Relaxed surfaces of Fe2Co3Ge (P-3m1)

Miller indices refer to the conventional cell with roughly a = 4.0 Å, c = 9.9 Å. A slab's termination, or an adsorbate's site, needn't be the most stable one. Unless it was free, the lattice is the bulk crystal's, which may come from another functional.

A (11-20) slab with O added as an adsorbate (30 Co, 20 Fe, 10 Ge and 1 O atoms, net moment 99.4 μB), relaxed in RPBE with the first 36 atoms held:
61
Lattice="7.0721 0 0 0 10.0246 0 0 0 22.3061" pbc="T T F"
Ge 4.738 3.335 5.669
Ge 2.334 6.689 5.669
Fe 0 0 5.81
Fe 2.352 1.671 5.827
Fe 0 5.012 5.849
Fe 4.72 8.354 5.827
Co 4.732 0.812 5.943
Co 2.394 4.207 5.946
Co 4.678 5.818 5.946
Co 2.34 9.212 5.943
Co 7.07 2.47 5.959
Co 0.002 7.555 5.959
Fe 3.536 0 7.836
Co 1.177 0.816 7.861
Fe 5.876 1.657 7.862
Co 3.53 2.496 7.876
Ge 1.179 3.35 7.866
Co 5.884 4.177 7.879
Fe 3.536 5.012 7.876
Co 1.188 5.848 7.879
Ge 5.893 6.674 7.866
Co 3.542 7.529 7.876
Fe 1.196 8.368 7.862
Co 5.896 9.209 7.861
Fe 0 0 9.903
Co 4.708 0.803 9.903
Fe 2.358 1.647 9.903
Co 0.004 2.488 9.903
Ge 4.704 3.34 9.903
Co 2.34 4.17 9.903
Fe 0 5.012 9.903
Co 4.732 5.855 9.903
Ge 2.368 6.685 9.903
Co 7.068 7.537 9.903
Fe 4.714 8.377 9.903
Co 2.364 9.222 9.903
Co 1.174 0.813 11.941
Co 3.524 2.493 11.934
Ge 1.174 3.342 11.943
Co 5.895 4.167 11.939
Fe 3.539 5.017 11.921
Co 1.189 5.846 11.922
Ge 5.897 6.674 11.937
Co 3.538 7.53 11.927
Fe 1.193 8.372 11.933
Fe 3.535 0.004 11.954
Fe 5.881 1.653 11.959
Co 5.901 9.209 11.95
Co 4.683 0.803 13.844
Co 2.405 4.225 13.839
Co 0.011 7.584 13.84
Co 2.391 9.153 13.84
Co 7.039 2.584 13.892
Co 4.682 5.82 13.858
Fe 0.006 5.056 13.958
Fe 4.735 8.336 13.97
Fe 7.051 0.005 14.067
Fe 2.36 1.698 14.055
Ge 4.71 3.335 14.106
Ge 2.334 6.682 14.146
O 0.813 1.365 15.097

A (11-20) slab (30 Co, 20 Fe and 10 Ge atoms, net moment 99.7 μB), relaxed in RPBE with the first 36 atoms held:
60
Lattice="7.0721 0 0 0 10.0246 0 0 0 22.3061" pbc="T T F"
Ge 4.738 3.335 5.669
Ge 2.334 6.689 5.669
Fe 0 0 5.81
Fe 2.352 1.671 5.827
Fe 0 5.012 5.849
Fe 4.72 8.354 5.827
Co 4.732 0.812 5.943
Co 2.394 4.207 5.946
Co 4.678 5.818 5.946
Co 2.34 9.212 5.943
Co 7.07 2.47 5.959
Co 0.002 7.555 5.959
Fe 3.536 0 7.836
Co 1.177 0.816 7.861
Fe 5.876 1.657 7.862
Co 3.53 2.496 7.876
Ge 1.179 3.35 7.866
Co 5.884 4.177 7.879
Fe 3.536 5.012 7.876
Co 1.188 5.848 7.879
Ge 5.893 6.674 7.866
Co 3.542 7.529 7.876
Fe 1.196 8.368 7.862
Co 5.896 9.209 7.861
Fe 0 0 9.903
Co 4.708 0.803 9.903
Fe 2.358 1.647 9.903
Co 0.004 2.488 9.903
Ge 4.704 3.34 9.903
Co 2.34 4.17 9.903
Fe 0 5.012 9.903
Co 4.732 5.855 9.903
Ge 2.368 6.685 9.903
Co 7.068 7.537 9.903
Fe 4.714 8.377 9.903
Co 2.364 9.222 9.903
Co 1.176 0.817 11.943
Fe 5.875 1.659 11.943
Co 3.529 2.497 11.93
Ge 1.178 3.352 11.938
Co 5.883 4.178 11.927
Fe 3.536 5.014 11.928
Co 1.187 5.849 11.926
Ge 5.893 6.675 11.939
Co 3.541 7.529 11.93
Fe 1.195 8.369 11.944
Co 5.896 9.21 11.943
Fe 3.535 0.001 11.97
Co 7.067 2.473 13.846
Co 0.002 7.557 13.847
Co 4.731 0.814 13.862
Co 2.394 4.21 13.859
Co 4.674 5.818 13.86
Co 2.338 9.215 13.864
Fe 7.07 0.003 13.997
Fe 2.351 1.675 13.978
Fe 7.07 5.015 13.957
Fe 4.719 8.354 13.978
Ge 4.736 3.336 14.14
Ge 2.333 6.692 14.141
